Relaxed point defects in In7Te (Fm-3m)

Each is one defect in a periodic cell, named by the atoms that it adds and removes. Nearby atoms may have rearranged, and its site needn't be the most stable one. Unless it was free, the lattice is the bulk crystal's, which may come from another functional.

One interstitial H atom (HIn7Te), relaxed in r2SCAN with the lattice free:
9
Lattice="-5.4792 -0.8581 4.3798 -4.5368 4.6582 0.0014 -5.0038 -0.4728 -3.9907" pbc="T T T"
In -6.557 3.934 -1.985
In -10.484 1.86 -1.746
H -9.163 -0.91 -0.797
In -8.117 2.192 0.139
In -4.185 4.085 0.128
Te -5.926 0.045 0.196
In -12.274 0.648 0.319
In -2.976 0.074 1.802
In -9.757 0.744 2.352
